Relaxed structures from a DFT study of these cases, among others:
- a parallel bilayer of HfSe2 on ZrSe2 in AbC AbC stacking; sites lettered from the bottom, anions in capitals, strained to a common lattice
- a parallel bilayer of HfSe2 on ZrSe2 in AbC BcA stacking; sites lettered from the bottom, anions in capitals, strained to a common lattice
- a parallel bilayer of HfSe2 on ZrSe2 midway between AbC AbC and AbC BcA stacking; sites lettered from the bottom, anions in capitals, strained to a common lattice
- a parallel bilayer of HfSe2 on ZrSe2 in AbC CaB stacking; sites lettered from the bottom, anions in capitals, strained to a common lattice
- a parallel bilayer of HfSe2 on ZrSe2 sliding from AbC AbC to AbC BcA stacking; sites lettered from the bottom, anions in capitals, strained to a common lattice
- a parallel bilayer of HfSe2 on ZrSe2 with its upper layer shifted 1/6 of the cell's long diagonal from AbC CaB stacking; sites lettered from the bottom, anions in capitals, strained to a common lattice
- a parallel bilayer of HfSe2 on ZrSe2 with its upper layer shifted 5/12 of the cell's long diagonal from AbC CaB stacking; sites lettered from the bottom, anions in capitals, strained to a common lattice
- a parallel bilayer of HfSe2 on ZrSe2 with its upper layer shifted 7/12 of the cell's long diagonal from AbC CaB stacking; sites lettered from the bottom, anions in capitals, strained to a common lattice

They can include metastable forms, forms that only their symmetry keeps from distorting, and reference structures, such as a clean host or a free molecule. Many lattices were held, and may come from another functional.

A free-standing sheet (1 Hf, 4 Se and 1 Zr atoms), relaxed in r2SCAN+rVV10:
6
Lattice="3.2641 -1.8845 0 3.2641 1.8845 0 0 0 24" pbc="T T F"
Se 0 0 7.02
Zr 2.176 0 8.598
Se 4.352 0 10.175
Se 4.352 0 13.882
Hf 0 0 15.43
Se 2.176 0 16.98

A free-standing sheet (1 Hf, 4 Se and 1 Zr atoms), relaxed in r2SCAN+rVV10 with the layers' lateral shift held:
6
Lattice="3.2641 -1.8845 0 3.2641 1.8845 0 0 0 24" pbc="T T F"
Se 0.001 0 7.14
Zr 2.18 0 8.719
Se 4.348 0 10.297
Se 5.444 0 13.76
Hf 1.085 0 15.309
Se 3.263 0 16.86

A free-standing sheet (1 Hf, 4 Se and 1 Zr atoms), relaxed in r2SCAN+rVV10:
6
Lattice="3.2641 -1.8845 0 3.2641 1.8845 0 0 0 24" pbc="T T F"
Se 0 0 7.323
Zr 2.176 0 8.902
Se 4.352 0 10.48
Se 0 0 13.577
Hf 2.176 0 15.127
Se 4.352 0 16.677

A free-standing sheet (1 Hf, 4 Se and 1 Zr atoms), relaxed in r2SCAN+rVV10 with the layers' lateral shift held:
6
Lattice="3.2641 -1.8845 0 3.2641 1.8845 0 0 0 24" pbc="T T F"
Se 6.527 0 7.283
Zr 2.176 0 8.862
Se 4.354 0 10.441
Se 0.542 0 13.616
Hf 2.721 0 15.166
Se 4.898 0 16.716

A free-standing sheet (1 Hf, 4 Se and 1 Zr atoms), relaxed in r2SCAN+rVV10 with the layers' lateral shift held:
6
Lattice="3.2641 -1.8845 0 3.2641 1.8845 0 0 0 24" pbc="T T F"
Se 6.527 0 7.238
Zr 2.176 0 8.817
Se 4.353 0 10.395
Se 1.087 0 13.662
Hf 3.264 0 15.212
Se 5.441 0 16.762

A free-standing sheet (1 Hf, 4 Se and 1 Zr atoms), relaxed in r2SCAN+rVV10 with the layers' lateral shift held:
6
Lattice="3.2641 -1.8845 0 3.2641 1.8845 0 0 0 24" pbc="T T F"
Se 0 0 7.231
Zr 2.177 0 8.809
Se 4.351 0 10.388
Se 1.633 0 13.669
Hf 3.807 0 15.219
Se 5.984 0 16.769

A free-standing sheet (1 Hf, 4 Se and 1 Zr atoms), relaxed in r2SCAN+rVV10:
6
Lattice="3.2641 -1.8845 0 3.2641 1.8845 0 0 0 24" pbc="T T F"
Se 0 0 7.245
Zr 2.176 0 8.823
Se 4.352 0 10.402
Se 2.176 0 13.655
Hf 4.352 0 15.206
Se 0 0 16.755

A free-standing sheet (1 Hf, 4 Se and 1 Zr atoms), relaxed in r2SCAN+rVV10 with the layers' lateral shift held:
6
Lattice="3.2641 -1.8845 0 3.2641 1.8845 0 0 0 24" pbc="T T F"
Se -0.001 0 7.124
Zr 2.173 0 8.703
Se 4.356 0 10.281
Se 3.261 0 13.776
Hf 5.443 0 15.325
Se 1.089 0 16.876

A free-standing sheet (1 Hf, 4 Se and 1 Zr atoms), relaxed in rev-vdW-DF2:
6
Lattice="3.2481 -1.8753 0 3.2481 1.8753 0 0 0 24" pbc="T T F"
Se 0 0 7.028
Zr 2.165 0 8.627
Se 4.331 0 10.225
Se 4.331 0 13.823
Hf 0 0 15.397
Se 2.165 0 16.972

A free-standing sheet (1 Hf, 4 Se and 1 Zr atoms), relaxed in rev-vdW-DF2 with the layers' lateral shift held:
6
Lattice="3.2481 -1.8753 0 3.2481 1.8753 0 0 0 24" pbc="T T F"
Se 0.001 0 7.149
Zr 2.169 0 8.749
Se 4.326 0 10.347
Se 5.418 0 13.701
Hf 1.079 0 15.275
Se 3.247 0 16.851

A free-standing sheet (1 Hf, 4 Se and 1 Zr atoms), relaxed in rev-vdW-DF2:
6
Lattice="3.2481 -1.8753 0 3.2481 1.8753 0 0 0 24" pbc="T T F"
Se 0 0 7.328
Zr 2.165 0 8.928
Se 4.331 0 10.529
Se 0 0 13.519
Hf 2.165 0 15.096
Se 4.331 0 16.671

A free-standing sheet (1 Hf, 4 Se and 1 Zr atoms), relaxed in rev-vdW-DF2 with the layers' lateral shift held:
6
Lattice="3.2481 -1.8753 0 3.2481 1.8753 0 0 0 24" pbc="T T F"
Se 6.495 0 7.289
Zr 2.165 0 8.889
Se 4.333 0 10.488
Se 0.539 0 13.559
Hf 2.707 0 15.135
Se 4.874 0 16.711

A free-standing sheet (1 Hf, 4 Se and 1 Zr atoms), relaxed in rev-vdW-DF2 with the layers' lateral shift held:
6
Lattice="3.2481 -1.8753 0 3.2481 1.8753 0 0 0 24" pbc="T T F"
Se 6.495 0 7.238
Zr 2.165 0 8.837
Se 4.332 0 10.437
Se 1.082 0 13.611
Hf 3.248 0 15.187
Se 5.415 0 16.762

A free-standing sheet (1 Hf, 4 Se and 1 Zr atoms), relaxed in rev-vdW-DF2 with the layers' lateral shift held:
6
Lattice="3.2481 -1.8753 0 3.2481 1.8753 0 0 0 24" pbc="T T F"
Se 0 0 7.227
Zr 2.166 0 8.826
Se 4.331 0 10.426
Se 1.624 0 13.621
Hf 3.789 0 15.198
Se 5.955 0 16.773

A free-standing sheet (1 Hf, 4 Se and 1 Zr atoms), relaxed in rev-vdW-DF2:
6
Lattice="3.2481 -1.8753 0 3.2481 1.8753 0 0 0 24" pbc="T T F"
Se 0 0 7.236
Zr 2.165 0 8.835
Se 4.331 0 10.436
Se 2.165 0 13.612
Hf 4.331 0 15.189
Se 0 0 16.763

A free-standing sheet (1 Hf, 4 Se and 1 Zr atoms), relaxed in rev-vdW-DF2 with the layers' lateral shift held:
6
Lattice="3.2481 -1.8753 0 3.2481 1.8753 0 0 0 24" pbc="T T F"
Se 0 0 7.13
Zr 2.162 0 8.729
Se 4.335 0 10.328
Se 3.244 0 13.72
Hf 5.417 0 15.295
Se 1.083 0 16.87

A free-standing sheet (1 Hf, 4 Se and 1 Zr atoms), relaxed in optB86b-vdW:
6
Lattice="3.2434 -1.8726 0 3.2434 1.8726 0 0 0 24" pbc="T T F"
Se 0 0 7.022
Zr 2.162 0 8.624
Se 4.325 0 10.224
Se 4.325 0 13.824
Hf 0 0 15.4
Se 2.162 0 16.978

A free-standing sheet (1 Hf, 4 Se and 1 Zr atoms), relaxed in optB86b-vdW with the layers' lateral shift held:
6
Lattice="3.2434 -1.8726 0 3.2434 1.8726 0 0 0 24" pbc="T T F"
Se 0.001 0 7.142
Zr 2.166 0 8.744
Se 4.32 0 10.345
Se 5.41 0 13.703
Hf 1.078 0 15.28
Se 3.242 0 16.857

A free-standing sheet (1 Hf, 4 Se and 1 Zr atoms), relaxed in optB86b-vdW:
6
Lattice="3.2434 -1.8726 0 3.2434 1.8726 0 0 0 24" pbc="T T F"
Se 0 0 7.321
Zr 2.162 0 8.923
Se 4.325 0 10.526
Se 0 0 13.522
Hf 2.162 0 15.101
Se 4.325 0 16.679

A free-standing sheet (1 Hf, 4 Se and 1 Zr atoms), relaxed in optB86b-vdW with the layers' lateral shift held:
6
Lattice="3.2434 -1.8726 0 3.2434 1.8726 0 0 0 24" pbc="T T F"
Se 6.485 0 7.282
Zr 2.162 0 8.884
Se 4.327 0 10.486
Se 0.538 0 13.562
Hf 2.703 0 15.14
Se 4.867 0 16.718

A free-standing sheet (1 Hf, 4 Se and 1 Zr atoms), relaxed in optB86b-vdW with the layers' lateral shift held:
6
Lattice="3.2434 -1.8726 0 3.2434 1.8726 0 0 0 24" pbc="T T F"
Se 6.486 0 7.23
Zr 2.162 0 8.832
Se 4.326 0 10.434
Se 1.08 0 13.614
Hf 3.243 0 15.192
Se 5.407 0 16.769

A free-standing sheet (1 Hf, 4 Se and 1 Zr atoms), relaxed in optB86b-vdW with the layers' lateral shift held:
6
Lattice="3.2434 -1.8726 0 3.2434 1.8726 0 0 0 24" pbc="T T F"
Se 0 0 7.22
Zr 2.163 0 8.821
Se 4.324 0 10.423
Se 1.622 0 13.624
Hf 3.783 0 15.203
Se 5.946 0 16.78

A free-standing sheet (1 Hf, 4 Se and 1 Zr atoms), relaxed in optB86b-vdW:
6
Lattice="3.2434 -1.8726 0 3.2434 1.8726 0 0 0 24" pbc="T T F"
Se 0 0 7.229
Zr 2.162 0 8.83
Se 4.325 0 10.433
Se 2.162 0 13.615
Hf 4.325 0 15.194
Se 0 0 16.77

A free-standing sheet (1 Hf, 4 Se and 1 Zr atoms), relaxed in optB86b-vdW with the layers' lateral shift held:
6
Lattice="3.2434 -1.8726 0 3.2434 1.8726 0 0 0 24" pbc="T T F"
Se 0 0 7.124
Zr 2.159 0 8.725
Se 4.329 0 10.326
Se 3.24 0 13.722
Hf 5.409 0 15.299
Se 1.082 0 16.876

A free-standing sheet (1 Hf, 4 Se and 1 Zr atoms), relaxed in LDA:
6
Lattice="3.1967 -1.8456 0 3.1967 1.8456 0 0 0 24" pbc="T T F"
Se 0 0 7.123
Zr 2.131 0 8.707
Se 4.262 0 10.29
Se 4.262 0 13.759
Hf 0 0 15.318
Se 2.131 0 16.877

A free-standing sheet (1 Hf, 4 Se and 1 Zr atoms), relaxed in LDA with the layers' lateral shift held:
6
Lattice="3.1967 -1.8456 0 3.1967 1.8456 0 0 0 24" pbc="T T F"
Se 0 0 7.247
Zr 2.134 0 8.831
Se 4.259 0 10.415
Se 5.331 0 13.634
Hf 1.063 0 15.194
Se 3.196 0 16.753

A free-standing sheet (1 Hf, 4 Se and 1 Zr atoms), relaxed in LDA:
6
Lattice="3.1967 -1.8456 0 3.1967 1.8456 0 0 0 24" pbc="T T F"
Se 0 0 7.438
Zr 2.131 0 9.022
Se 4.262 0 10.611
Se 0 0 13.438
Hf 2.131 0 15.003
Se 4.262 0 16.561

A free-standing sheet (1 Hf, 4 Se and 1 Zr atoms), relaxed in LDA with the layers' lateral shift held:
6
Lattice="3.1967 -1.8456 0 3.1967 1.8456 0 0 0 24" pbc="T T F"
Se 6.391 0 7.397
Zr 2.131 0 8.981
Se 4.264 0 10.569
Se 0.531 0 13.48
Hf 2.664 0 15.043
Se 4.797 0 16.602

A free-standing sheet (1 Hf, 4 Se and 1 Zr atoms), relaxed in LDA with the layers' lateral shift held:
6
Lattice="3.1967 -1.8456 0 3.1967 1.8456 0 0 0 24" pbc="T T F"
Se 6.392 0 7.336
Zr 2.131 0 8.92
Se 4.264 0 10.507
Se 1.064 0 13.542
Hf 3.196 0 15.104
Se 5.329 0 16.663

A free-standing sheet (1 Hf, 4 Se and 1 Zr atoms), relaxed in LDA with the layers' lateral shift held:
6
Lattice="3.1967 -1.8456 0 3.1967 1.8456 0 0 0 24" pbc="T T F"
Se 6.393 0 7.317
Zr 2.132 0 8.9
Se 4.262 0 10.487
Se 1.598 0 13.562
Hf 3.729 0 15.124
Se 5.861 0 16.682

A free-standing sheet (1 Hf, 4 Se and 1 Zr atoms), relaxed in LDA:
6
Lattice="3.1967 -1.8456 0 3.1967 1.8456 0 0 0 24" pbc="T T F"
Se 0 0 7.321
Zr 2.131 0 8.904
Se 4.262 0 10.491
Se 2.131 0 13.558
Hf 4.262 0 15.121
Se 0 0 16.679

A free-standing sheet (1 Hf, 4 Se and 1 Zr atoms), relaxed in LDA with the layers' lateral shift held:
6
Lattice="3.1967 -1.8456 0 3.1967 1.8456 0 0 0 24" pbc="T T F"
Se 0 0 7.22
Zr 2.129 0 8.803
Se 4.264 0 10.388
Se 3.195 0 13.661
Hf 5.33 0 15.221
Se 1.066 0 16.78

A free-standing sheet (1 Hf, 4 Se and 1 Zr atoms), relaxed in r2SCAN+rVV10 with the layers' lateral shift held:
6
Lattice="3.2641 -1.8845 0 3.2641 1.8845 0 0 0 24" pbc="T T F"
Se 3.264 1.882 7.195
Zr 2.176 -0.002 8.774
Se 4.353 0.004 10.353
Se 1.087 0.467 13.705
Hf 3.264 0.473 15.254
Se 5.441 0.474 16.805
